Relaxed point defects in Pr2S2Se (Pnma)

Each is one defect in a periodic cell, named by the atoms that it adds and removes. Nearby atoms may have rearranged, and its site needn't be the most stable one. Unless it was free, the lattice is the bulk crystal's, which may come from another functional.

One S vacancy (Pr24S23Se12, charge +2), loosely relaxed in r2SCAN:
59
Lattice="0 0 10.9419 11.3843 0 0 0 12.2444 0" pbc="T T T"
Pr 9.232 5.122 0.007
Pr 2.157 7.143 0.001
Pr 9.233 9.167 0.005
S 7.158 3.027 0.6
S 7.062 7.144 0.592
S 7.162 11.26 0.595
S 10.907 3.06 1.31
S 10.909 11.229 1.309
S 10.874 7.148 1.374
Pr 5.722 1.021 2.042
Pr 5.601 5.109 1.999
Pr 5.602 9.185 1.996
Se 2.75 1.013 2.188
Se 2.604 5.064 2.222
Se 2.605 9.204 2.219
Pr 0.066 1.023 3.217
Se 8.294 5.116 3.259
Se 8.293 9.175 3.26
Pr 11.254 5.086 3.472
Pr 11.255 9.204 3.472
Se 8.566 1.024 3.746
S 5.182 3.062 4.068
S 5.181 7.144 4.064
S 5.181 11.222 4.072
S 1.334 7.143 4.846
S 1.23 2.972 4.926
S 1.237 11.316 4.921
Pr 3.504 5.119 5.426
Pr 3.502 9.169 5.427
Pr 3.509 1.023 5.476
Pr 7.694 3.194 5.531
Pr 7.829 7.144 5.504
Pr 7.699 11.091 5.526
S 9.988 5.101 6.069
S 9.988 9.179 6.067
S 6.159 1.023 6.864
S 6.111 5.146 6.88
S 6.111 9.146 6.882
Pr 0.064 7.146 7.436
Pr 0.142 3.19 7.565
Pr 0.144 11.094 7.56
Se 3.082 3.079 7.683
Se 3.026 7.139 7.668
Se 3.084 11.205 7.682
Se 8.772 2.969 8.578
Se 8.77 11.339 8.566
Se 8.737 7.149 8.727
Pr 5.788 3.051 8.957
Pr 5.748 7.143 8.958
Pr 5.788 11.236 8.956
S 0.51 1.016 9.447
S 0.5 5.119 9.548
S 0.497 9.164 9.547
S 4.373 1.026 10.375
S 4.321 5.089 10.359
S 4.322 9.201 10.358
Pr 9.283 1.023 10.818
Pr 2.214 3.069 10.907
Pr 2.217 11.219 10.907

One Se vacancy (Pr24S24Se11, charge +2), loosely relaxed in r2SCAN:
59
Lattice="0 0 10.9419 11.3843 0 0 0 12.2444 0" pbc="T T T"
Pr 9.236 5.107 0.027
Pr 9.236 9.176 0.028
S 7.093 3.046 0.606
S 7.076 7.14 0.596
S 7.093 11.236 0.604
S 10.982 2.998 1.39
S 10.912 7.143 1.383
S 10.982 11.292 1.391
Pr 5.61 5.097 1.987
Pr 5.612 9.187 1.984
Pr 5.761 1.02 2.096
Se 2.629 5.028 2.156
Se 2.633 9.242 2.16
Se 8.35 1.025 3.293
Se 8.319 5.079 3.265
Se 8.32 9.213 3.264
Pr 11.315 5.089 3.447
Pr 11.315 9.197 3.445
Pr 11.211 1.02 3.525
S 5.13 3.001 4.067
S 5.201 7.141 4.068
S 5.127 11.279 4.064
S 1.435 2.962 4.798
S 1.394 7.144 4.825
S 1.438 11.325 4.796
Pr 3.548 5.118 5.438
Pr 3.547 9.167 5.436
Pr 7.826 3.079 5.53
Pr 7.851 7.141 5.481
Pr 7.825 11.205 5.53
Pr 3.589 1.018 5.643
S 10.029 5.09 6.037
S 10.03 9.189 6.037
S 9.964 1.018 6.081
S 6.169 5.077 6.87
S 6.171 9.207 6.868
S 6.17 1.021 6.962
Pr 0.07 3.056 7.412
Pr 0.095 7.141 7.415
Pr 0.069 11.229 7.411
Se 3.053 3.085 7.727
Se 3.07 7.14 7.662
Se 3.053 11.191 7.728
Se 8.75 3.089 8.722
Se 8.775 7.151 8.731
Se 8.75 11.209 8.722
Pr 5.806 7.14 8.93
Pr 5.775 3.058 8.997
Pr 5.777 11.221 8.994
S 0.488 1.017 9.498
S 0.466 5.12 9.505
S 0.465 9.159 9.505
S 4.336 5.123 10.331
S 4.335 9.163 10.33
S 4.099 1.019 10.712
Pr 2.092 3.184 10.743
Pr 2.091 11.096 10.746
Pr 9.267 1.021 10.917
Pr 2.173 7.14 10.894

One Pr vacancy (Pr23S24Se12, charge -3), relaxed in r2SCAN:
59
Lattice="0 0 10.9419 11.3843 0 0 0 12.2444 0" pbc="T T T"
Pr 9.256 5.088 0.029
Pr 9.257 9.197 0.028
Pr 9.335 1.022 0.234
S 7.049 3.073 0.616
S 7.062 7.142 0.587
S 7.051 11.214 0.617
S 10.896 3.165 1.3
S 10.894 11.125 1.302
S 10.905 7.145 1.387
Pr 5.578 1.023 2.018
Pr 5.596 5.102 2.004
Pr 5.597 9.191 2.003
Se 2.613 1.013 2.211
Se 2.627 5.115 2.171
Se 2.629 9.153 2.173
Se 8.276 1.025 3.295
Se 8.3 5.115 3.285
Se 8.299 9.179 3.285
Pr 11.297 4.983 3.456
Pr 11.3 9.304 3.46
S 5.187 3.084 4.086
S 5.192 7.145 4.081
S 5.187 11.201 4.088
S 1.351 7.143 4.833
S 1.427 3.139 4.896
S 1.427 11.154 4.896
Pr 3.41 1.023 5.347
Pr 7.894 2.995 5.475
Pr 3.501 5.077 5.451
Pr 7.851 7.143 5.507
Pr 3.498 9.211 5.451
Pr 7.894 11.292 5.476
S 10.02 1.019 6.115
S 10.002 5.088 6.065
S 9.999 9.194 6.066
S 6.152 1.023 6.846
S 6.19 5.091 6.869
S 6.188 9.196 6.867
Pr 0.09 3.034 7.422
Pr 0.098 7.143 7.424
Pr 0.09 11.249 7.418
Se 3.076 3.029 7.702
Se 3.071 7.142 7.668
Se 3.077 11.253 7.702
Se 8.762 7.148 8.71
Se 8.772 3.05 8.782
Se 8.775 11.255 8.787
Pr 5.807 3.043 8.945
Pr 5.796 7.142 8.928
Pr 5.809 11.242 8.945
S 0.507 5.125 9.49
S 0.507 9.16 9.491
S 0.501 1.015 9.568
S 4.353 1.023 10.335
S 4.331 5.105 10.332
S 4.333 9.186 10.332
Pr 2.142 3.034 10.924
Pr 2.144 7.143 10.867
Pr 2.145 11.248 10.926

One Pr vacancy (Pr23S24Se12, charge -2, atomic moments summing to 0.6 μB), loosely relaxed in r2SCAN:
59
Lattice="0 0 10.9419 11.3843 0 0 0 12.2444 0" pbc="T T T"
Pr 9.264 5.09 0.017
Pr 9.267 9.197 0.018
Pr 9.367 1.021 0.192
S 7.083 3.042 0.638
S 7.071 7.143 0.591
S 7.083 11.244 0.635
S 10.904 3.161 1.286
S 10.903 11.13 1.288
S 10.898 7.145 1.375
Pr 5.566 1.021 2.037
Pr 5.604 5.102 2.004
Pr 5.604 9.188 2.003
Se 2.63 1.011 2.208
Se 2.63 5.109 2.172
Se 2.631 9.16 2.173
Se 8.3 5.116 3.287
Se 8.299 9.178 3.285
Se 8.409 1.025 3.37
Pr 11.298 4.982 3.451
Pr 11.3 9.303 3.451
S 5.195 3.071 4.08
S 5.192 7.144 4.08
S 5.196 11.214 4.082
S 1.343 7.143 4.83
S 1.414 3.122 4.899
S 1.412 11.165 4.898
Pr 3.411 1.023 5.363
Pr 3.491 5.084 5.448
Pr 3.492 9.207 5.447
Pr 7.837 3.055 5.518
Pr 7.847 7.143 5.504
Pr 7.837 11.23 5.515
S 9.886 1.017 6.064
S 10 5.087 6.063
S 9.999 9.195 6.062
S 6.128 1.023 6.852
S 6.164 5.101 6.876
S 6.164 9.187 6.876
Pr 0.114 3.072 7.423
Pr 0.095 7.143 7.418
Pr 0.116 11.212 7.423
Se 3.079 3.035 7.709
Se 3.068 7.143 7.669
Se 3.08 11.25 7.708
Se 8.776 3.016 8.75
Se 8.757 7.152 8.704
Se 8.777 11.288 8.751
Pr 5.79 7.143 8.941
Pr 5.803 3.04 8.961
Pr 5.804 11.246 8.959
S 0.504 1.018 9.52
S 0.505 5.122 9.479
S 0.504 9.161 9.481
S 4.339 5.098 10.338
S 4.34 9.193 10.337
S 4.358 1.023 10.353
Pr 2.147 3.046 10.919
Pr 2.148 7.142 10.873
Pr 2.148 11.237 10.92

One interstitial S atom (Pr24S25Se12, charge -2), relaxed in r2SCAN:
61
Lattice="0 0 10.9419 11.3843 0 0 0 12.2444 0" pbc="T T T"
Pr 9.242 1.007 0.015
Pr 1.962 3.068 0.036
Pr 9.238 5.109 0.014
Pr 9.238 9.177 0.031
S 7.121 7.182 0.588
S 7.127 11.172 0.59
S 7.37 3.055 0.677
S 4.465 3.057 0.82
S 10.863 7.158 1.401
S 10.864 11.209 1.401
S 10.854 3.063 1.458
Pr 5.626 0.994 1.99
Pr 5.627 5.121 1.987
Pr 5.605 9.18 1.986
Se 2.621 9.174 2.231
Se 2.54 0.853 2.261
Se 2.537 5.248 2.262
Se 8.306 1.006 3.334
Se 8.306 5.111 3.329
Se 8.298 9.181 3.307
Pr 11.276 1.008 3.49
Pr 11.274 5.111 3.491
Pr 11.258 9.18 3.478
S 5.196 7.142 4.076
S 5.205 11.216 4.076
S 5.21 3.058 4.181
S 1.361 3.062 4.89
S 1.316 7.165 4.877
S 1.318 11.2 4.881
Pr 3.547 1.013 5.433
Pr 3.545 5.099 5.433
Pr 3.494 9.18 5.367
Pr 7.846 7.124 5.525
Pr 7.849 11.231 5.528
Pr 7.799 3.056 5.601
S 10.028 1.01 6.102
S 10.024 5.099 6.102
S 10.002 9.177 6.081
S 6.176 9.175 6.78
S 6.169 1.01 6.924
S 6.166 5.102 6.923
Pr 0.078 3.057 7.481
Pr 0.11 7.155 7.472
Pr 0.114 11.207 7.472
Se 3.076 7.196 7.582
Se 3.082 11.162 7.585
Se 3.044 3.051 7.728
Se 8.705 3.065 8.716
Se 8.784 7.161 8.715
Se 8.792 11.208 8.718
Pr 5.822 7.208 8.896
Pr 5.833 11.142 8.896
Pr 5.664 3.053 9.207
S 0.471 0.99 9.545
S 0.466 5.121 9.544
S 0.493 9.179 9.551
S 4.321 0.621 10.264
S 4.305 5.484 10.26
S 4.308 9.177 10.347
Pr 2.169 7.172 10.936
Pr 2.175 11.192 10.935

One interstitial Se atom (Pr24S24Se13, charge -2), loosely relaxed in r2SCAN:
61
Lattice="0 0 10.9419 11.3843 0 0 0 12.2444 0" pbc="T T T"
Pr 9.224 1.004 0.01
Pr 1.841 3.069 0.012
Pr 9.221 5.111 0.008
Pr 9.252 9.177 0.025
S 7.138 7.196 0.587
S 7.144 11.156 0.587
S 7.349 3.057 0.662
Se 4.399 3.058 0.856
S 10.864 7.157 1.397
S 10.866 11.212 1.395
S 10.813 3.062 1.472
Pr 5.652 0.947 2.013
Pr 5.655 5.167 2.017
Pr 5.608 9.179 1.982
Se 2.627 9.174 2.233
Se 2.535 0.818 2.272
Se 2.525 5.279 2.27
Se 8.316 1.001 3.335
Se 8.316 5.118 3.331
Se 8.299 9.181 3.312
Pr 11.285 0.999 3.487
Pr 11.282 5.119 3.488
Pr 11.26 9.18 3.472
S 5.203 7.153 4.084
S 5.209 11.206 4.084
S 5.217 3.059 4.194
S 1.366 3.062 4.875
S 1.317 7.175 4.882
S 1.319 11.191 4.891
Pr 3.546 1.014 5.434
Pr 3.545 5.099 5.429
Pr 3.493 9.178 5.378
Pr 7.853 7.128 5.531
Pr 7.857 11.224 5.53
Pr 7.801 3.056 5.597
S 10.031 1.003 6.097
S 10.028 5.104 6.098
S 10.005 9.177 6.079
S 6.179 9.176 6.777
S 6.172 1.009 6.924
S 6.169 5.101 6.921
Pr 0.068 3.057 7.452
Pr 0.114 7.159 7.472
Pr 0.12 11.204 7.474
Se 3.08 7.186 7.586
Se 3.089 11.168 7.59
Se 3.032 3.054 7.727
Se 8.706 3.063 8.709
Se 8.788 7.165 8.709
Se 8.796 11.205 8.71
Pr 5.833 7.212 8.891
Pr 5.842 11.135 8.893
Pr 5.666 3.053 9.171
S 0.453 0.988 9.538
S 0.449 5.127 9.536
S 0.502 9.178 9.546
S 4.353 0.589 10.283
S 4.331 5.515 10.276
S 4.312 9.175 10.348
Pr 2.184 7.175 10.938
Pr 2.19 11.191 10.932

One interstitial Se atom (Pr24S24Se13, charge -1, atomic moments summing to 0.7 μB), loosely relaxed in r2SCAN:
61
Lattice="0 0 10.9419 11.3843 0 0 0 12.2444 0" pbc="T T T"
Pr 9.202 0.993 0.018
Pr 1.684 3.062 0.032
Pr 9.203 5.12 0.019
Pr 9.249 9.177 0.047
Pr 2.18 11.185 0
Se 4.341 3.051 0.548
S 7.313 3.056 0.63
S 7.132 7.176 0.611
S 7.131 11.18 0.61
S 10.885 7.152 1.407
S 10.882 11.215 1.408
S 10.74 3.059 1.522
Pr 5.642 0.999 2.039
Pr 5.64 5.113 2.038
Pr 5.611 9.176 1.991
Se 2.634 9.17 2.235
Se 2.552 0.895 2.265
Se 2.552 5.194 2.262
Se 8.313 0.999 3.329
Se 8.312 5.121 3.326
Se 8.313 9.184 3.306
Pr 11.286 0.988 3.501
Pr 11.285 5.126 3.499
Pr 11.279 9.177 3.479
S 5.22 3.06 4.145
S 5.208 7.146 4.079
S 5.212 11.217 4.083
S 1.363 3.059 4.87
S 1.349 7.169 4.894
S 1.348 11.19 4.899
Pr 3.534 1.01 5.44
Pr 3.532 5.102 5.44
Pr 3.519 9.177 5.414
Pr 7.856 7.133 5.524
Pr 7.856 11.223 5.528
Pr 7.834 3.057 5.56
S 10.032 0.997 6.098
S 10.03 5.11 6.096
S 10.015 9.173 6.08
S 6.182 9.179 6.802
S 6.18 1.013 6.903
S 6.177 5.105 6.899
Pr 0.076 3.057 7.433
Pr 0.114 7.159 7.477
Pr 0.114 11.196 7.479
Se 3.085 7.167 7.64
Se 3.088 11.196 7.641
Se 3.048 3.058 7.7
Se 8.742 3.063 8.704
Se 8.788 7.17 8.723
Se 8.788 11.195 8.723
Pr 5.848 7.211 8.917
Pr 5.848 11.151 8.915
Pr 5.741 3.063 9.015
S 0.434 0.976 9.544
S 0.432 5.133 9.541
S 0.504 9.175 9.561
S 4.365 0.642 10.347
S 4.359 5.482 10.339
S 4.322 9.184 10.351
Pr 2.183 7.174 10.94

One interstitial Pr atom (Pr25S24Se12, charge +3), loosely relaxed in r2SCAN:
61
Lattice="0 0 10.9419 11.3843 0 0 0 12.2444 0" pbc="T T T"
Pr 9.241 9.186 0.028
S 6.957 3.061 0.497
S 7.057 7.171 0.541
S 7.054 11.196 0.539
S 10.934 7.163 1.338
S 10.935 11.209 1.339
S 10.76 3.063 1.447
Pr 5.473 0.863 1.948
Pr 5.473 5.265 1.947
Pr 5.6 9.186 1.999
Se 2.616 1.039 2.19
Se 2.616 5.069 2.191
Se 2.635 9.177 2.199
Pr 8.283 3.059 2.693
Se 8.405 0.446 3.211
Se 8.401 5.676 3.219
Se 8.289 9.185 3.306
Pr 11.284 9.186 3.441
Pr 0.012 0.936 3.503
Pr 0.011 5.19 3.503
S 5.554 3.063 3.962
S 5.205 7.148 4.087
S 5.206 11.219 4.087
S 1.427 3.064 4.832
S 1.401 7.173 4.858
S 1.402 11.202 4.859
Pr 3.568 0.997 5.432
Pr 3.565 5.129 5.433
Pr 3.533 9.185 5.424
Pr 7.845 7.235 5.602
Pr 7.846 11.143 5.602
Pr 7.889 3.067 5.998
S 10.027 1.051 6.052
S 10.027 5.07 6.054
S 10.054 9.183 6.056
S 6.162 1.02 6.9
S 6.158 5.105 6.9
S 6.144 9.186 6.883
Pr 0.137 3.063 7.438
Pr 0.117 7.145 7.443
Pr 0.118 11.223 7.445
Se 3.063 3.057 7.638
Se 3.068 7.12 7.647
Se 3.069 11.241 7.648
Se 8.758 7.205 8.672
Se 8.757 11.176 8.671
Se 8.748 3.067 8.786
Pr 5.656 3.06 8.916
Pr 5.751 7.163 8.945
Pr 5.75 11.201 8.944
S 0.507 1.035 9.531
S 0.507 5.087 9.535
S 0.489 9.18 9.506
S 4.274 1.013 10.317
S 4.273 5.111 10.317
S 4.298 9.183 10.336
Pr 9.304 0.854 10.795
Pr 9.303 5.27 10.795
Pr 2.165 3.062 10.877
Pr 2.146 7.18 10.881
Pr 2.145 11.187 10.881

S in place of one Pr atom (Pr23S25Se12, charge +1), loosely relaxed in r2SCAN:
60
Lattice="0 0 10.9419 11.3843 0 0 0 12.2444 0" pbc="T T T"
Pr 2.155 11.196 0.018
Pr 9.384 0.986 0.111
Pr 9.228 5.114 0.071
Pr 2.069 3.012 0.201
S 7.064 3.033 0.63
S 7.058 7.124 0.573
S 7.11 11.305 0.633
S 10.922 11.111 1.254
S 10.839 3.124 1.399
S 10.91 7.125 1.421
Pr 5.483 1.055 1.927
Pr 5.598 5.1 1.944
Pr 5.647 9.192 1.97
Se 2.668 9.147 2.205
Se 2.604 0.98 2.289
Se 2.623 5.064 2.289
Se 8.539 0.734 3.192
Se 8.286 5.128 3.258
Se 8.323 9.146 3.293
Pr 11.246 5.068 3.464
Pr 11.316 9.324 3.457
S 5.244 3.042 4.03
S 5.266 7.185 4.039
S 5.32 11.21 4.03
S 10.24 1.801 4.176
S 1.355 7.143 4.833
S 1.431 11.168 4.919
Pr 3.596 0.836 5.323
Pr 3.645 5.253 5.318
S 1.709 3.005 5.369
Pr 7.813 3.079 5.432
Pr 3.517 9.194 5.429
Pr 7.881 7.133 5.517
Pr 7.836 11.1 5.583
S 9.879 1.006 6.12
S 10.026 5.06 6.072
S 10.04 9.171 6.08
S 6.165 1.027 6.858
S 6.189 5.072 6.865
S 6.18 9.164 6.895
Se 2.882 3.125 7.32
Pr 0.118 7.125 7.433
Pr 0.204 11.147 7.451
Se 3.094 7.129 7.636
Pr 11.295 3.115 7.701
Se 3.132 11.222 7.708
Se 8.768 7.134 8.713
Se 8.816 11.33 8.672
Se 8.702 3.054 8.809
Pr 5.78 7.122 8.937
Pr 5.842 3.037 8.962
Pr 5.807 11.245 8.966
S 0.55 1.022 9.537
S 0.543 9.128 9.5
S 0.511 5.1 9.58
S 4.241 1.106 10.252
S 4.227 4.988 10.266
S 4.357 9.186 10.337
Pr 2.154 7.148 10.919
Pr 9.299 9.176 10.939

S in place of one Pr atom (Pr23S25Se12, charge +3), loosely relaxed in r2SCAN:
60
Lattice="0 0 10.9419 11.3843 0 0 0 12.2444 0" pbc="T T T"
Pr 9.264 5.127 0.031
Pr 2.135 7.155 0
Pr 9.36 1.04 0.147
Pr 9.225 9.175 0.054
Pr 2.066 3.063 0.209
Pr 2.058 11.251 0.201
S 7.02 7.141 0.534
S 7.092 2.991 0.615
S 7.046 11.264 0.598
S 10.88 3.18 1.375
S 10.834 11.176 1.392
S 10.913 7.166 1.458
Pr 5.466 0.994 1.856
Pr 5.642 5.087 1.912
Pr 5.608 9.191 1.896
Se 2.671 5.093 2.293
Se 2.636 9.203 2.284
Se 2.586 1.017 2.358
Se 8.514 1.26 3.208
Se 8.306 9.158 3.238
Se 8.319 5.164 3.268
Pr 11.281 5.094 3.433
Pr 11.252 9.292 3.481
S 5.346 3.055 3.986
S 5.322 7.144 3.989
S 5.306 11.205 3.987
S 10.303 0.287 4.133
S 1.358 7.172 4.831
Pr 3.813 1.02 5.266
Pr 3.658 5.254 5.314
Pr 3.655 9.052 5.308
S 1.775 3.01 5.364
Pr 7.861 11.189 5.414
S 1.744 11.297 5.383
Pr 7.84 3.181 5.526
Pr 7.893 7.164 5.512
S 9.906 1.023 6.093
S 10.072 5.068 6.053
S 10.037 9.222 6.083
S 6.208 1.033 6.874
S 6.186 5.102 6.88
S 6.204 9.22 6.856
Se 2.919 3.156 7.34
Pr 0.125 7.15 7.435
Se 2.89 11.119 7.35
Se 3.096 7.143 7.612
Pr 11.351 3.138 7.661
Pr 11.3 11.167 7.707
Se 8.722 2.987 8.728
Se 8.768 7.145 8.709
Se 8.701 11.267 8.805
Pr 5.757 7.159 8.903
Pr 5.824 11.25 8.94
Pr 5.826 3.034 8.97
S 0.533 1.035 9.58
S 0.522 5.137 9.557
S 0.504 9.163 9.595
S 4.164 1.026 10.168
S 4.206 9.302 10.238
S 4.237 4.997 10.251

S in place of one Pr atom (Pr23S25Se12, charge -1), loosely relaxed in r2SCAN:
60
Lattice="0 0 10.9419 11.3843 0 0 0 12.2444 0" pbc="T T T"
Pr 9.252 5.1 0.021
Pr 9.253 9.182 0.021
Pr 9.252 1.02 0.101
S 7.042 7.141 0.523
S 7.108 3.043 0.609
S 7.109 11.237 0.607
S 10.925 7.144 1.313
S 10.909 3.071 1.414
S 10.909 11.217 1.415
Pr 5.61 5.085 1.925
Pr 5.609 9.2 1.926
Se 2.589 1.013 2.141
Se 2.635 5.132 2.137
Se 2.637 9.14 2.136
Pr 5.565 1.02 2.159
Se 8.332 5.16 3.213
Se 8.33 9.134 3.215
Se 8.38 1.022 3.253
Pr 0.031 1.021 3.544
Pr 11.271 5.127 3.457
Pr 11.271 9.153 3.454
S 5.27 3.166 3.996
S 5.19 7.141 4.024
S 5.268 11.118 3.995
S 1.374 7.144 4.817
S 1.342 3.211 4.868
S 1.342 11.074 4.866
Pr 3.562 5.052 5.288
Pr 3.564 9.231 5.29
Pr 7.824 3.059 5.454
Pr 7.836 7.136 5.471
Pr 7.823 11.221 5.451
S 10.004 1.016 6.063
S 9.972 5.101 6.055
S 9.969 9.174 6.054
S 2.571 1.012 6.666
S 6.161 5.07 6.846
S 6.16 9.211 6.841
S 6.298 1.023 6.909
Pr 0.099 3.006 7.432
Pr 0.082 7.14 7.41
Pr 0.096 11.27 7.429
Se 3.073 7.137 7.575
Se 3.089 2.922 7.809
Se 3.091 11.352 7.811
Se 8.757 7.149 8.71
Se 8.837 3.076 8.764
Se 8.84 11.221 8.765
Pr 5.775 7.141 8.869
Pr 5.926 2.999 8.956
Pr 5.929 11.279 8.951
S 0.513 5.093 9.493
S 0.511 9.186 9.491
S 0.474 1.016 9.581
S 4.307 5.032 10.209
S 4.309 9.251 10.207
S 4.412 1.018 10.405
Pr 2.158 7.142 10.823
Pr 2.149 3.022 10.937
Pr 2.148 11.258 10.936

S in place of one Pr atom (Pr23S25Se12, charge -3), loosely relaxed in r2SCAN:
60
Lattice="0 0 10.9419 11.3843 0 0 0 12.2444 0" pbc="T T T"
Pr 9.248 5.101 0.013
Pr 9.23 9.196 0.016
Pr 9.236 1.01 0.074
S 7.078 3.022 0.589
S 7.104 7.111 0.555
S 7.045 11.218 0.57
S 10.912 7.172 1.306
S 10.888 3.095 1.389
S 10.901 11.217 1.384
Pr 5.613 5.094 1.944
Pr 5.62 9.152 1.99
Se 2.581 0.995 2.052
Pr 5.535 0.997 2.12
Se 2.625 5.149 2.129
Se 2.619 9.159 2.131
Se 8.367 1.012 3.241
Se 8.308 5.12 3.229
Se 8.34 9.145 3.241
Pr 11.238 5.21 3.446
Pr 0.049 1.059 3.519
Pr 11.294 9.199 3.467
S 5.283 3.149 3.973
S 5.216 7.122 4.046
S 5.298 11.111 3.999
S 1.268 3.291 4.728
S 1.377 7.179 4.835
S 1.35 11.14 4.819
Pr 3.535 5.04 5.291
Pr 3.555 9.262 5.416
Pr 7.835 3.04 5.462
Pr 7.866 7.133 5.494
Pr 7.854 11.228 5.482
S 10.024 1.028 6.037
S 9.978 5.132 6.059
S 10.01 9.198 6.067
S 6.189 5.065 6.832
S 6.218 9.157 6.84
S 6.332 1.018 6.912
S 2.589 1.354 6.864
Pr 0.155 3.009 7.378
Pr 0.102 7.155 7.423
Pr 0.21 11.317 7.416
Se 3.091 7.028 7.611
Se 3.029 3.301 7.793
Se 3.041 10.755 7.836
Se 8.764 7.152 8.708
Se 8.822 11.225 8.748
Se 8.836 3.074 8.753
Pr 5.892 2.993 8.922
Pr 5.8 7.097 8.91
Pr 5.798 11.218 8.885
S 0.476 5.125 9.51
S 0.453 9.148 9.526
S 0.467 1.028 9.606
S 4.347 1.007 10.293
S 4.348 5.046 10.284
S 4.397 9.096 10.359
Pr 2.181 7.137 10.839
Pr 2.171 11.182 10.843
Pr 2.136 3.05 10.897

S in place of one Pr atom (Pr23S25Se12, charge -2, atomic moments summing to 0.7 μB), loosely relaxed in r2SCAN:
60
Lattice="0 0 10.9419 11.3843 0 0 0 12.2444 0" pbc="T T T"
Pr 9.255 5.102 0.022
Pr 9.242 9.188 0.021
Pr 9.248 1.016 0.085
S 7.072 7.119 0.542
S 7.094 3.031 0.597
S 7.079 11.226 0.59
S 10.92 7.165 1.314
S 10.904 3.083 1.403
S 10.91 11.225 1.398
Pr 5.607 5.08 1.94
Pr 5.62 9.176 1.973
Se 2.584 1.003 2.091
Pr 5.552 1.007 2.138
Se 2.631 5.153 2.129
Se 2.631 9.155 2.137
Se 8.375 1.015 3.247
Se 8.318 5.143 3.221
Se 8.346 9.135 3.227
Pr 11.25 5.182 3.443
Pr 0.045 1.053 3.543
Pr 11.29 9.191 3.462
S 5.271 3.152 3.991
S 5.192 7.136 4.041
S 5.283 11.12 4.007
S 1.301 3.285 4.79
S 1.378 7.171 4.828
S 1.346 11.121 4.849
Pr 3.547 5.054 5.286
Pr 3.553 9.266 5.367
Pr 7.829 3.049 5.456
Pr 7.845 7.138 5.483
Pr 7.842 11.221 5.468
S 10.007 1.023 6.055
S 9.972 5.124 6.055
S 9.993 9.187 6.063
S 2.534 1.201 6.72
S 6.176 5.062 6.839
S 6.189 9.182 6.843
S 6.3 1.011 6.899
Pr 0.133 3.005 7.399
Pr 0.095 7.148 7.424
Pr 0.16 11.298 7.431
Se 3.086 7.085 7.589
Se 3.062 3.1 7.779
Se 3.067 10.989 7.837
Se 8.759 7.149 8.71
Se 8.839 3.082 8.758
Se 8.831 11.222 8.757
Pr 5.911 2.982 8.934
Pr 5.791 7.114 8.887
Pr 5.854 11.241 8.924
S 0.49 5.106 9.502
S 0.471 9.167 9.512
S 0.477 1.026 9.59
S 4.334 5.03 10.241
S 4.384 1.008 10.349
S 4.37 9.139 10.309
Pr 2.166 7.142 10.823
Pr 2.145 3.034 10.909
Pr 2.171 11.21 10.875

Se in place of one Pr atom (Pr23S24Se13, charge +1), loosely relaxed in r2SCAN:
60
Lattice="0 0 10.9419 11.3843 0 0 0 12.2444 0" pbc="T T T"
Pr 2.124 3.085 0.003
Pr 9.329 1.087 0.092
Pr 9.207 9.168 0.059
Pr 2.077 11.271 0.172
S 7.06 2.993 0.593
S 7.044 7.158 0.562
S 7.047 11.232 0.604
S 10.89 3.166 1.267
S 10.892 7.169 1.417
S 10.822 11.201 1.417
Pr 5.467 0.978 1.906
Pr 5.582 9.182 1.938
Pr 5.635 5.09 1.957
Se 2.658 5.118 2.195
Se 2.591 1.038 2.277
Se 2.609 9.216 2.281
Se 8.438 1.208 3.212
Se 8.277 9.151 3.248
Se 8.321 5.124 3.283
Pr 11.311 4.974 3.451
Pr 11.229 9.208 3.476
Se 10.476 0.244 3.933
S 5.325 3.051 4.007
S 5.258 7.097 4.032
S 5.23 11.229 4.022
S 1.35 7.147 4.835
S 1.444 3.135 4.905
Pr 3.588 1.201 5.303
Pr 3.648 9.033 5.319
S 1.714 11.243 5.343
Pr 3.512 5.102 5.423
Pr 7.838 11.209 5.416
Pr 7.871 7.134 5.506
Pr 7.864 3.151 5.569
S 9.96 1.037 6.091
S 10.038 5.11 6.072
S 10.008 9.211 6.076
S 6.172 1.013 6.844
S 6.177 5.107 6.877
S 6.189 9.215 6.852
Se 2.878 11.203 7.315
Pr 0.192 3.123 7.443
Pr 0.108 7.16 7.432
Se 3.08 7.159 7.64
Se 3.122 3.057 7.692
Pr 11.289 11.187 7.679
Se 8.803 3.006 8.679
Se 8.761 7.166 8.711
Se 8.699 11.261 8.793
Pr 5.79 3.036 8.941
Pr 5.769 7.152 8.924
Pr 5.835 11.236 8.938
S 0.515 1.01 9.55
S 0.528 5.158 9.502
S 0.49 9.198 9.593
S 4.218 0.919 10.229
S 4.335 5.101 10.323
S 4.219 9.291 10.257
Pr 9.278 5.107 10.932
Pr 2.143 7.141 10.921

Se in place of one Pr atom (Pr23S24Se13, charge +3), relaxed in r2SCAN:
60
Lattice="0 0 10.9419 11.3843 0 0 0 12.2444 0" pbc="T T T"
Pr 9.248 5.13 0.025
Pr 9.315 1.063 0.125
Pr 9.203 9.172 0.053
Pr 2.038 3.064 0.195
Pr 2.067 11.254 0.177
S 7.011 7.141 0.532
S 7.056 3.003 0.578
S 7.032 11.254 0.578
S 10.851 3.172 1.376
S 10.825 11.212 1.417
S 10.905 7.163 1.453
Pr 5.459 0.991 1.834
Pr 5.63 5.081 1.902
Pr 5.595 9.189 1.892
Se 2.584 1.012 2.338
Se 2.66 5.087 2.287
Se 2.622 9.203 2.274
Se 8.422 1.19 3.203
Se 8.3 9.151 3.228
Se 8.313 5.148 3.26
Pr 11.273 5.086 3.431
Pr 11.243 9.26 3.493
Se 10.489 0.271 3.902
S 5.352 3.039 3.968
S 5.312 7.138 3.982
S 5.3 11.196 3.976
S 1.357 7.161 4.832
Pr 3.805 1.012 5.24
S 1.776 3.019 5.343
Pr 3.657 5.245 5.315
Pr 3.654 9.05 5.304
Pr 7.877 11.19 5.405
S 1.74 11.268 5.351
Pr 7.863 3.151 5.514
Pr 7.886 7.155 5.5
S 9.961 1.038 6.076
S 10.064 5.073 6.051
S 10.026 9.21 6.085
S 6.199 9.218 6.845
S 6.208 1.027 6.856
S 6.185 5.096 6.863
Se 2.907 3.116 7.325
Se 2.876 11.149 7.334
Pr 0.116 7.148 7.439
Pr 11.332 3.116 7.643
Se 3.088 7.144 7.611
Pr 11.283 11.188 7.681
Se 8.707 3.016 8.729
Se 8.762 7.153 8.711
Se 8.694 11.272 8.795
Pr 5.809 3.041 8.941
Pr 5.752 7.155 8.898
Pr 5.819 11.244 8.917
S 0.508 1.03 9.587
S 0.512 5.133 9.554
S 0.486 9.189 9.608
S 4.146 1.02 10.14
S 4.224 5.003 10.245
S 4.198 9.301 10.23
Pr 2.124 7.156 10.936
